Relaxed structures from a DFT study of F on O's site next to a vacancy of Al in Al2O3 (R-3c)

They can include metastable forms and reference structures, such as a clean host or a free molecule. Learned potentials proposed many of the starting structures, and made any amorphous part.

A periodic cell (Al75FO113, net moment 2 μB), relaxed in HSEsol:
189
Lattice="4.73 10.9236 -4.3021 7.0951 -9.5581 -4.3021 -11.8251 -1.3654 -4.3021" pbc="T T T"
O -0.726 -1.484 -11.821
O 1.64 0.109 -11.831
O -0.917 1.368 -11.821
Al 0 -0.002 -11.002
Al 0 -2.734 -10.518
Al -2.362 1.366 -10.522
Al 2.37 1.369 -10.511
O -1.64 -5.359 -9.68
O -3.812 -4.101 -9.681
O 0.916 -4.102 -9.682
O 3.084 -2.851 -9.676
O -1.638 -2.85 -9.683
O -4.011 -1.253 -9.664
O 0.724 -1.256 -9.679
O -1.452 0 -9.669
O 3.27 -0.002 -9.673
O 5.447 1.247 -9.667
O -4.002 1.251 -9.665
O 0.725 1.256 -9.683
O -1.64 2.843 -9.673
O 3.087 2.852 -9.676
O -3.807 4.097 -9.677
O 0.915 4.108 -9.679
O -1.635 5.353 -9.68
O 5.429 -1.28 -9.637
Al -4.729 -5.469 -8.854
Al -2.365 -1.376 -8.861
Al 7.094 -1.344 -8.857
Al -4.726 2.733 -8.861
Al 4.747 2.723 -8.857
Al 0.003 -5.469 -8.834
Al 2.37 -1.367 -8.842
Al 0.007 2.736 -8.846
Al -2.363 6.829 -8.834
Al -4.731 -8.203 -8.363
Al -2.361 -4.103 -8.372
Al 2.364 -4.101 -8.361
Al -4.729 0.003 -8.361
Al 0.012 -0.002 -8.381
Al 4.738 0.008 -8.367
Al 9.45 0.004 -8.368
Al -2.363 4.098 -8.366
Al 2.374 4.102 -8.364
Al -4.73 8.186 -8.361
O -3.088 -2.617 -7.554
O -0.926 -9.554 -7.518
O -3.088 -8.299 -7.529
O -5.452 -6.718 -7.532
O -0.727 -6.707 -7.527
O -3.287 -5.457 -7.526
O 1.444 -5.447 -7.519
O -5.462 -4.219 -7.538
O -0.726 -4.204 -7.53
O 4.008 -4.215 -7.533
O 1.643 -2.618 -7.53
O 6.371 -2.622 -7.52
O -0.91 -1.364 -7.534
O 3.808 -1.362 -7.52
O 8.542 -1.365 -7.521
O -5.646 -1.348 -7.488
O -3.102 -0.104 -7.482
O 1.639 -0.111 -7.53
O 6.37 -0.114 -7.511
O -5.451 1.472 -7.501
O -0.706 1.474 -7.538
O 4.004 1.478 -7.52
O 8.738 1.478 -7.511
O -3.288 2.725 -7.524
O 1.447 2.736 -7.53
O 6.176 2.733 -7.511
O -5.456 3.992 -7.539
O -0.726 3.98 -7.525
O 4.003 3.986 -7.519
O 8.738 3.986 -7.519
O -7.82 5.57 -7.529
O -3.091 5.566 -7.527
O 1.636 5.575 -7.53
O -5.651 6.825 -7.528
O -0.924 6.821 -7.527
O -3.102 8.069 -7.518
O 1.609 -8.222 -7.436
Al -7.094 -6.829 -6.695
Al -2.361 -6.824 -6.691
Al 2.363 -6.825 -6.669
Al -4.749 -2.76 -6.734
Al 0.013 -2.741 -6.692
Al 4.728 -2.733 -6.702
Al 9.458 -2.729 -6.698
Al -7.114 1.391 -6.736
Al -2.315 1.384 -6.718
Al 2.364 1.367 -6.699
Al 7.094 1.366 -6.698
Al -4.729 5.475 -6.69
Al -0.003 5.465 -6.693
Al 4.73 5.464 -6.702
Al -2.371 9.557 -6.668
Al -4.772 2.781 -6.25
Al -4.734 -5.468 -6.225
Al -0.001 -5.46 -6.204
Al 4.731 -5.468 -6.219
Al -7.131 -1.433 -6.245
Al -2.301 -1.358 -6.248
Al 2.364 -1.364 -6.217
Al 7.093 -1.367 -6.221
Al -9.462 2.737 -6.226
Al 0.003 2.736 -6.209
Al 4.726 2.732 -6.222
Al -2.365 6.825 -6.204
Al 2.358 6.834 -6.21
Al 7.097 6.825 -6.215
O 3.087 -8.071 -5.366
O 5.653 -6.831 -5.379
O -1.649 -5.561 -5.375
O 3.097 -5.565 -5.378
O 7.83 -5.578 -5.378
O -8.734 -3.99 -5.379
O 0.725 -3.977 -5.376
O 5.455 -3.987 -5.383
O -3.995 -3.945 -5.381
O -6.18 -2.733 -5.385
O -1.438 -2.727 -5.382
O 3.281 -2.733 -5.38
O -3.909 -1.678 -5.389
O -8.746 -1.49 -5.381
O 0.719 -1.469 -5.382
O 5.456 -1.474 -5.366
O -6.598 0.121 -5.39
O -1.674 0.13 -5.376
O 3.081 0.112 -5.383
O -8.514 1.335 -5.38
F -3.818 1.447 -5.423
O 0.911 1.366 -5.377
O 5.65 1.37 -5.366
O -6.366 2.615 -5.383
O -1.657 2.597 -5.386
O 3.084 2.621 -5.378
O -4.011 4.199 -5.382
O 0.72 4.207 -5.377
O 5.453 4.206 -5.37
O -1.452 5.449 -5.377
O 3.28 5.464 -5.381
O 0.717 6.713 -5.374
O 5.454 6.716 -5.378
O 3.094 8.297 -5.373
O 0.925 9.56 -5.37
O 0.906 -6.79 -5.331
Al 4.714 -8.202 -4.554
Al 4.718 0.008 -4.56
Al 2.359 4.1 -4.552
Al -2.365 -4.081 -4.525
Al 2.365 -4.103 -4.541
Al -9.449 -0.008 -4.523
Al -0.006 0.002 -4.53
Al -2.366 4.075 -4.542
Al 4.725 8.195 -4.54
Al 2.368 -6.839 -4.065
Al 0.003 -2.727 -4.06
Al 4.721 -2.74 -4.079
Al 2.356 1.364 -4.07
Al -0.008 5.468 -4.063
Al 4.726 5.474 -4.079
Al -4.778 -2.657 -3.988
Al -2.385 1.299 -3.987
Al -7.008 1.366 -3.985
O 4.001 1.25 -3.251
O 1.65 -5.349 -3.217
O -0.916 -4.093 -3.228
O 3.816 -4.097 -3.226
O -3.091 -2.848 -3.218
O 1.643 -2.846 -3.229
O -0.712 -1.256 -3.222
O 3.997 -1.262 -3.236
O 1.451 -0.002 -3.226
O -0.708 1.252 -3.222
O -3.092 2.832 -3.245
O 1.648 2.844 -3.224
O -0.914 4.089 -3.228
O 3.807 4.108 -3.235
O 1.639 5.35 -3.229
O -5.513 -1.313 -3.144
O -3.198 -0.005 -3.148
Al -2.366 -1.361 -2.371
Al 2.347 -1.375 -2.389
Al 0.004 2.727 -2.388
Al -4.73 0.005 -2.112
Al 0.002 -0.001 -1.9
O 0.92 -1.372 -1.074
O 0.737 1.478 -1.071
O -1.606 -0.118 -1.032

A periodic cell (Al75FO113, charge -1, net moment 1 μB), relaxed in HSEsol:
189
Lattice="4.73 10.9236 -4.3021 7.0951 -9.5581 -4.3021 -11.8251 -1.3654 -4.3021" pbc="T T T"
O -0.724 -1.485 -11.822
O 1.641 0.107 -11.832
O -0.914 1.369 -11.821
Al 0 -0.003 -10.998
Al -0.002 -2.733 -10.516
Al -2.363 1.362 -10.519
Al 2.372 1.367 -10.513
O -1.635 -5.36 -9.685
O -3.81 -4.105 -9.689
O 0.916 -4.102 -9.681
O -1.635 -2.848 -9.685
O 3.085 -2.849 -9.674
O -4.008 -1.252 -9.668
O 0.725 -1.258 -9.678
O -1.447 -0.003 -9.673
O 3.268 -0.001 -9.67
O -4.006 1.253 -9.671
O 0.727 1.251 -9.682
O 5.446 1.25 -9.659
O -1.642 2.837 -9.671
O 3.092 2.847 -9.677
O -3.813 4.093 -9.676
O 0.919 4.084 -9.686
O -1.646 5.339 -9.68
O 5.425 -1.279 -9.625
Al 7.094 -1.343 -8.86
Al -4.726 2.727 -8.86
Al 4.748 2.725 -8.855
Al -4.727 -5.462 -8.842
Al 0.002 -5.469 -8.831
Al -2.363 -1.375 -8.828
Al 2.368 -1.366 -8.839
Al 0.008 2.73 -8.847
Al -2.34 6.833 -8.828
Al -4.729 -8.202 -8.364
Al -2.364 -4.102 -8.37
Al 2.361 -4.095 -8.357
Al 0.003 -0.009 -8.372
Al 4.738 0.009 -8.364
Al 9.451 0.004 -8.368
Al -2.363 4.1 -8.367
Al 2.371 4.102 -8.368
Al -4.724 8.184 -8.363
Al -4.73 -0.011 -8.349
O -3.08 -2.628 -7.568
O -0.924 -9.555 -7.52
O -3.085 -8.305 -7.532
O -5.453 -6.722 -7.531
O -0.723 -6.71 -7.529
O -3.28 -5.475 -7.545
O 1.446 -5.445 -7.517
O -5.453 -4.211 -7.536
O -0.727 -4.206 -7.529
O 4.007 -4.211 -7.532
O 1.632 -2.615 -7.526
O 6.373 -2.622 -7.522
O -5.669 -1.366 -7.524
O -0.924 -1.352 -7.522
O 3.804 -1.362 -7.518
O 8.544 -1.366 -7.522
O -3.095 -0.088 -7.513
O 1.636 -0.11 -7.528
O 6.371 -0.113 -7.51
O -5.452 1.473 -7.503
O -0.704 1.479 -7.538
O 4.002 1.478 -7.518
O 8.739 1.48 -7.511
O -3.288 2.727 -7.524
O 1.449 2.735 -7.529
O 6.176 2.735 -7.51
O -5.456 3.993 -7.537
O -0.724 3.985 -7.529
O 4.003 3.984 -7.52
O 8.739 3.987 -7.518
O -7.819 5.569 -7.529
O -3.09 5.566 -7.524
O 1.641 5.568 -7.524
O -5.651 6.824 -7.527
O -0.92 6.845 -7.534
O -3.108 8.072 -7.51
O 1.61 -8.217 -7.431
Al -7.093 -6.828 -6.692
Al -2.36 -6.826 -6.694
Al 2.364 -6.822 -6.665
Al -4.7 -2.739 -6.665
Al -0.019 -2.721 -6.689
Al 4.73 -2.73 -6.697
Al 9.459 -2.728 -6.695
Al -7.114 1.387 -6.734
Al -2.315 1.374 -6.721
Al 2.362 1.366 -6.697
Al 7.095 1.366 -6.69
Al -4.725 5.478 -6.687
Al -0.007 5.488 -6.712
Al 4.728 5.465 -6.703
Al -2.366 9.555 -6.665
Al -7.112 -1.441 -6.254
Al -4.769 2.781 -6.251
Al -4.731 -5.47 -6.214
Al -0.003 -5.454 -6.202
Al 4.732 -5.465 -6.219
Al -2.42 -1.361 -6.173
Al 2.359 -1.367 -6.214
Al 7.098 -1.366 -6.218
Al -9.463 2.737 -6.224
Al 0.002 2.744 -6.211
Al 4.726 2.732 -6.222
Al -2.357 6.834 -6.212
Al 2.358 6.837 -6.226
Al 7.099 6.827 -6.212
O 3.085 -8.065 -5.359
O 5.652 -6.831 -5.38
O -1.648 -5.568 -5.376
O 3.097 -5.561 -5.376
O 7.826 -5.578 -5.38
O -8.732 -3.991 -5.373
O -4.011 -4.039 -5.392
O 0.724 -3.974 -5.374
O 5.456 -3.989 -5.38
O -6.201 -2.742 -5.388
O -1.443 -2.729 -5.378
O 3.281 -2.733 -5.379
O -3.994 -1.585 -5.432
O -8.741 -1.488 -5.384
O 0.717 -1.466 -5.377
O 5.452 -1.478 -5.377
O -6.584 0.114 -5.394
O -1.682 0.139 -5.37
O 3.081 0.112 -5.383
O -8.515 1.339 -5.382
O 0.909 1.368 -5.377
O 5.647 1.373 -5.371
F -3.815 1.463 -5.42
O -6.364 2.614 -5.382
O -1.656 2.605 -5.39
O 3.082 2.623 -5.378
O -4.012 4.202 -5.381
O 0.72 4.211 -5.377
O 5.452 4.206 -5.369
O -1.451 5.453 -5.379
O 3.281 5.466 -5.381
O 0.719 6.717 -5.376
O 5.455 6.716 -5.376
O 3.097 8.297 -5.374
O 0.929 9.562 -5.362
O 0.906 -6.785 -5.328
Al 4.714 -8.203 -4.553
Al 4.726 0.005 -4.557
Al 2.358 4.103 -4.552
Al -2.403 -4.081 -4.548
Al 2.363 -4.096 -4.539
Al -9.445 -0.009 -4.527
Al -0.016 0.003 -4.535
Al -2.365 4.079 -4.544
Al 4.726 8.196 -4.539
Al 2.369 -6.837 -4.062
Al -0.011 -2.732 -4.064
Al 4.736 -2.736 -4.067
Al -4.733 -2.556 -4.077
Al 2.355 1.362 -4.07
Al -0.006 5.47 -4.071
Al 4.726 5.473 -4.079
Al -2.393 1.297 -3.99
Al -7.002 1.361 -3.989
O 3.996 1.254 -3.252
O 1.65 -5.348 -3.215
O -0.918 -4.099 -3.228
O 3.815 -4.096 -3.225
O -3.084 -2.844 -3.224
O 1.637 -2.846 -3.226
O -0.713 -1.253 -3.221
O 3.987 -1.264 -3.242
O 1.449 0 -3.226
O -0.709 1.256 -3.223
O -3.091 2.837 -3.244
O 1.647 2.845 -3.225
O -0.914 4.093 -3.23
O 3.808 4.107 -3.236
O 1.641 5.35 -3.231
O -5.514 -1.31 -3.119
O -3.19 0.013 -3.117
Al -2.369 -1.362 -2.373
Al 2.349 -1.375 -2.389
Al 0.003 2.729 -2.389
Al -4.731 0.004 -2.113
Al 0.002 0 -1.903
O 0.922 -1.371 -1.074
O 0.738 1.478 -1.072
O -1.599 -0.118 -1.024

A periodic cell (Al75FO113, charge -2), relaxed in HSEsol:
189
Lattice="4.73 10.9236 -4.3021 7.0951 -9.5581 -4.3021 -11.8251 -1.3654 -4.3021" pbc="T T T"
O -0.91 1.326 -11.887
O -0.726 -1.483 -11.837
O 1.647 0.103 -11.826
Al -0.002 0.002 -10.998
Al -2.369 4.097 -10.79
Al -0.005 -2.732 -10.514
Al -2.366 1.364 -10.54
Al 2.346 1.362 -10.492
O -1.607 2.761 -9.791
O -3.9 4.104 -9.783
O -1.633 -5.351 -9.684
O -3.807 -4.108 -9.694
O 0.914 -4.093 -9.693
O -1.646 -2.848 -9.686
O -4.008 -1.258 -9.68
O 0.726 -1.257 -9.681
O 5.46 -1.241 -9.671
O -1.449 -0.022 -9.699
O 3.277 -0.002 -9.665
O -4 1.257 -9.657
O 0.713 1.259 -9.677
O 5.447 1.254 -9.671
O 3.086 2.839 -9.673
O 0.91 4.101 -9.657
O 3.093 -2.832 -9.647
Al -4.746 -5.477 -8.846
Al 0.022 -5.444 -8.841
Al -2.364 -1.366 -8.848
Al 2.358 -1.385 -8.82
Al 7.099 -1.358 -8.841
Al 4.73 2.737 -8.831
Al -4.61 2.821 -8.829
Al -0.142 2.786 -8.837
Al -2.346 6.677 -8.833
Al 2.522 -4.162 -8.371
Al -2.365 -4.102 -8.373
Al -4.734 0.024 -8.364
Al 0.007 0.014 -8.384
Al 4.726 0.003 -8.357
Al 9.46 0.01 -8.373
Al 2.347 4.077 -8.367
Al -4.706 8.18 -8.361
Al -4.755 -8.178 -8.323
O -5.424 -4.182 -7.582
O 6.371 -2.638 -7.556
O -0.906 6.843 -7.551
O -0.924 -9.555 -7.519
O -3.094 -8.308 -7.52
O -5.444 -6.704 -7.536
O -0.727 -6.713 -7.527
O -3.268 -5.466 -7.534
O 1.464 -5.47 -7.548
O -0.72 -4.207 -7.534
O -3.082 -2.621 -7.536
O 1.662 -2.633 -7.526
O -5.644 -1.359 -7.529
O -0.91 -1.367 -7.539
O 8.543 -1.366 -7.536
O 3.82 -1.349 -7.509
O -3.091 -0.124 -7.532
O 1.642 -0.114 -7.523
O 6.373 -0.114 -7.525
O -5.461 1.474 -7.511
O -0.718 1.462 -7.545
O 4.01 1.48 -7.519
O 8.73 1.464 -7.526
O 1.453 2.728 -7.508
O 6.17 2.736 -7.513
O -5.471 3.986 -7.545
O 3.993 3.983 -7.524
O 8.743 3.975 -7.543
O -7.826 5.567 -7.539
O 1.653 5.578 -7.536
O -5.656 6.833 -7.53
O -3.087 8.086 -7.509
O 4.01 -4.158 -7.418
O -3.282 2.733 -7.411
O -0.727 3.978 -7.418
O -3.078 5.573 -7.408
Al -2.368 -6.828 -6.684
Al 2.355 -6.843 -6.672
Al -4.733 -2.735 -6.7
Al 0.023 -2.732 -6.711
Al 4.731 -2.731 -6.672
Al 9.454 -2.741 -6.704
Al -2.346 1.324 -6.696
Al -7.098 1.355 -6.69
Al 2.374 1.361 -6.691
Al 7.097 1.371 -6.683
Al -4.775 5.465 -6.694
Al 0.021 5.498 -6.739
Al 4.729 5.459 -6.694
Al -2.369 9.566 -6.689
Al -2.367 4.094 -6.454
Al 4.625 -5.457 -6.29
Al 2.363 -9.553 -6.21
Al -4.731 -5.459 -6.235
Al 0.007 -5.46 -6.217
Al -7.086 -1.384 -6.195
Al -2.361 -1.371 -6.216
Al 2.369 -1.374 -6.207
Al 7.099 -1.37 -6.214
Al -9.454 2.733 -6.209
Al -4.76 2.695 -6.205
Al 0.047 2.721 -6.212
Al 4.74 2.745 -6.194
Al 2.378 6.841 -6.225
Al 7.089 6.822 -6.228
Al -2.382 6.871 -6.204
O -6.318 -5.505 -5.483
O -1.639 2.63 -5.473
O -4 4.209 -5.483
O -1.428 5.458 -5.479
O 0.9 -6.833 -5.38
O 5.666 -6.802 -5.408
O -1.638 -5.575 -5.38
O 3.051 -5.578 -5.352
O 7.837 -5.588 -5.374
O -8.738 -3.996 -5.351
O -3.985 -3.976 -5.399
O 0.724 -3.975 -5.386
O 5.465 -4.007 -5.398
O -6.177 -2.743 -5.376
O -1.442 -2.73 -5.383
O -8.735 -1.48 -5.37
O -4.005 -1.474 -5.382
O 0.72 -1.468 -5.377
O 5.462 -1.48 -5.384
O -6.373 0.106 -5.366
O -1.643 0.11 -5.387
O 3.094 0.112 -5.369
O -8.548 1.358 -5.371
O 0.929 1.357 -5.369
O 5.646 1.362 -5.372
O -6.388 2.614 -5.371
O 3.092 2.619 -5.362
O 5.457 4.212 -5.369
O 3.273 5.464 -5.381
O 0.732 6.73 -5.396
O 5.431 6.727 -5.39
O 3.087 8.316 -5.385
O 0.915 9.558 -5.38
O 3.056 -8.104 -5.336
O 3.279 -2.702 -5.334
O -3.825 1.36 -5.346
O 0.735 4.206 -5.341
Al 4.723 -8.162 -4.556
Al -2.363 -4.094 -4.553
Al 2.371 -4.094 -4.53
Al -9.461 -0.008 -4.522
Al -4.716 0.001 -4.523
Al -0.023 0.01 -4.543
Al 4.737 -0.012 -4.531
Al 2.366 4.102 -4.527
Al 4.727 8.191 -4.542
Al -0.037 5.473 -4.159
Al -4.747 -2.729 -4.089
Al 0.002 -2.726 -4.074
Al -7.1 1.366 -4.057
Al 2.369 1.356 -4.059
Al -2.396 1.515 -4.069
Al 4.742 5.449 -4.081
Al 2.376 -6.813 -4.036
Al 4.729 -2.761 -4.045
O 1.593 -5.337 -3.264
O -0.923 -4.089 -3.232
O 3.798 -4.095 -3.23
O -3.093 -2.835 -3.238
O 1.627 -2.83 -3.22
O -5.455 -1.253 -3.222
O 4.015 -1.255 -3.215
O -0.729 -1.245 -3.232
O -3.284 0.018 -3.228
O 1.444 -0.003 -3.219
O -5.475 1.245 -3.212
O 4.004 1.247 -3.218
O -0.721 1.289 -3.248
O 1.641 2.829 -3.21
F -0.781 4.09 -3.17
O 3.803 4.095 -3.221
O 1.614 5.347 -3.234
O -3.115 2.796 -3.095
Al 2.372 -1.373 -2.38
Al -2.38 -1.345 -2.409
Al 0.048 2.664 -2.311
Al -0.004 -0.021 -1.914
O 0.917 -1.368 -1.073
O -1.651 -0.104 -1.091
O 0.73 1.451 -1.067
